Relaxed structures: Fm-3m Rb2PtCl6(111) on P63/mmc MoTe2(0001)

1 cell of Rb2PtCl6(111) on 4 of MoTe2(0001), with [01-1] along [11-20]; the film is strained by +2.0% and +2.0% in the plane and −1.0% along its normal. The learned potential PET-MAD placed the film on the substrate, for up to three pairs of terminations. DFT then relaxed up to 6 Å on each side of the interface, with the rest of the substrate held and the rest of the film rigid, and the same atoms of each slab alone.

The interface (24 Cl, 16 Mo, 4 Pt, 8 Rb and 32 Te atoms), relaxed in r2SCAN+rVV10:
84
Lattice="7.0916 0 0 -3.5458 6.1415 0 0 0 61.44" pbc="T T F"
Te 1.768 1.024 6.897
Te 5.314 1.024 6.897
Te -0.005 4.094 6.897
Te 3.541 4.094 6.897
Mo -0.007 2.048 8.687
Mo 3.539 2.048 8.687
Mo -1.78 5.119 8.687
Mo 1.766 5.119 8.687
Te 1.767 1.024 10.481
Te 5.313 1.024 10.481
Te -0.006 4.094 10.481
Te 3.54 4.094 10.481
Te 0 2.047 13.959
Te 3.546 2.047 13.959
Te -1.773 5.118 13.959
Te 1.773 5.118 13.959
Mo 1.773 1.024 15.754
Mo 5.319 1.024 15.754
Mo 0 4.094 15.754
Mo 3.546 4.094 15.754
Te 0 2.047 17.549
Te 3.546 2.047 17.549
Te -1.773 5.118 17.549
Te 1.773 5.118 17.549
Te 1.773 1.024 21.078
Te 5.319 1.024 21.078
Te 0 4.094 21.078
Te 3.546 4.094 21.078
Mo 0 2.047 22.874
Mo 3.546 2.047 22.874
Mo -1.773 5.118 22.874
Mo 1.773 5.118 22.874
Te 1.773 1.024 24.669
Te 5.319 1.024 24.669
Te 0 4.094 24.669
Te 3.546 4.094 24.669
Te 0.011 2.055 28.129
Te 3.564 2.055 28.129
Te -1.758 5.129 28.118
Te 1.788 5.133 28.128
Mo 1.788 1.03 29.915
Mo 5.334 1.034 29.93
Mo 0.011 4.107 29.915
Mo 3.565 4.107 29.915
Te 0.02 2.061 31.71
Te 3.556 2.061 31.709
Te -1.757 5.129 31.708
Te 1.788 5.122 31.709
Cl -1.744 3.228 34.99
Cl -3.406 6.11 34.988
Cl -0.08 6.109 34.986
Rb 1.804 3.104 35.136
Pt -1.743 5.15 36.316
Cl 1.805 0.918 37.667
Rb 5.347 1.056 37.712
Cl -0.089 4.196 37.669
Cl 3.695 4.198 37.67
Rb -1.74 5.153 40.537
Cl -0.075 2.007 40.597
Cl 3.693 2.028 40.599
Cl 1.796 5.282 40.597
Pt 5.35 1.058 41.933
Cl 3.686 0.109 43.27
Cl 7.005 0.085 43.265
Cl 5.363 2.978 43.267
Rb 1.805 3.104 43.328
Rb 5.352 1.058 46.157
Cl 1.796 1.188 46.218
Cl 0.148 4.075 46.22
Cl 3.471 4.055 46.218
Pt 1.805 3.106 47.553
Cl 3.459 2.132 48.886
Cl 0.141 2.156 48.891
Cl 1.817 5.026 48.887
Rb -1.741 5.152 48.949
Rb 1.806 3.107 51.784
Cl -1.749 3.251 51.861
Cl -3.385 6.113 51.859
Cl -0.088 6.097 51.859
Pt -1.74 5.156 53.223
Rb 5.359 1.062 54.413
Cl 1.816 0.933 54.557
Cl -0.085 4.188 54.558
Cl 3.685 4.206 54.556

The strained slab of Fm-3m Rb2PtCl6(111) alone (24 Cl, 4 Pt and 8 Rb atoms), relaxed in r2SCAN+rVV10:
36
Lattice="7.0916 0 0 -3.5458 6.1415 0 0 0 33.6" pbc="T T F"
Cl -1.738 3.236 7.01
Cl -3.399 6.113 7.012
Cl -0.077 6.113 7.011
Rb 1.812 3.104 7.137
Pt -1.738 5.154 8.337
Cl 1.809 0.916 9.698
Rb 5.352 1.059 9.747
Cl -0.089 4.2 9.696
Cl 3.705 4.202 9.697
Rb -1.738 5.152 12.594
Cl -0.073 2.007 12.654
Cl 3.695 2.027 12.656
Cl 1.797 5.281 12.654
Pt 5.352 1.058 13.989
Cl 3.688 0.108 15.327
Cl 7.006 0.085 15.322
Cl 5.365 2.978 15.323
Rb 1.807 3.104 15.385
Rb 5.354 1.058 18.214
Cl 1.798 1.187 18.274
Cl 0.149 4.075 18.276
Cl 3.473 4.054 18.274
Pt 1.806 3.105 19.61
Cl 3.461 2.132 20.942
Cl 0.142 2.155 20.947
Cl 1.819 5.025 20.944
Rb -1.739 5.151 21.005
Rb 1.807 3.106 23.841
Cl -1.747 3.25 23.918
Cl -3.383 6.112 23.916
Cl -0.086 6.097 23.915
Pt -1.738 5.156 25.279
Rb 5.361 1.061 26.47
Cl 1.818 0.932 26.613
Cl -0.083 4.188 26.614
Cl 3.687 4.205 26.613
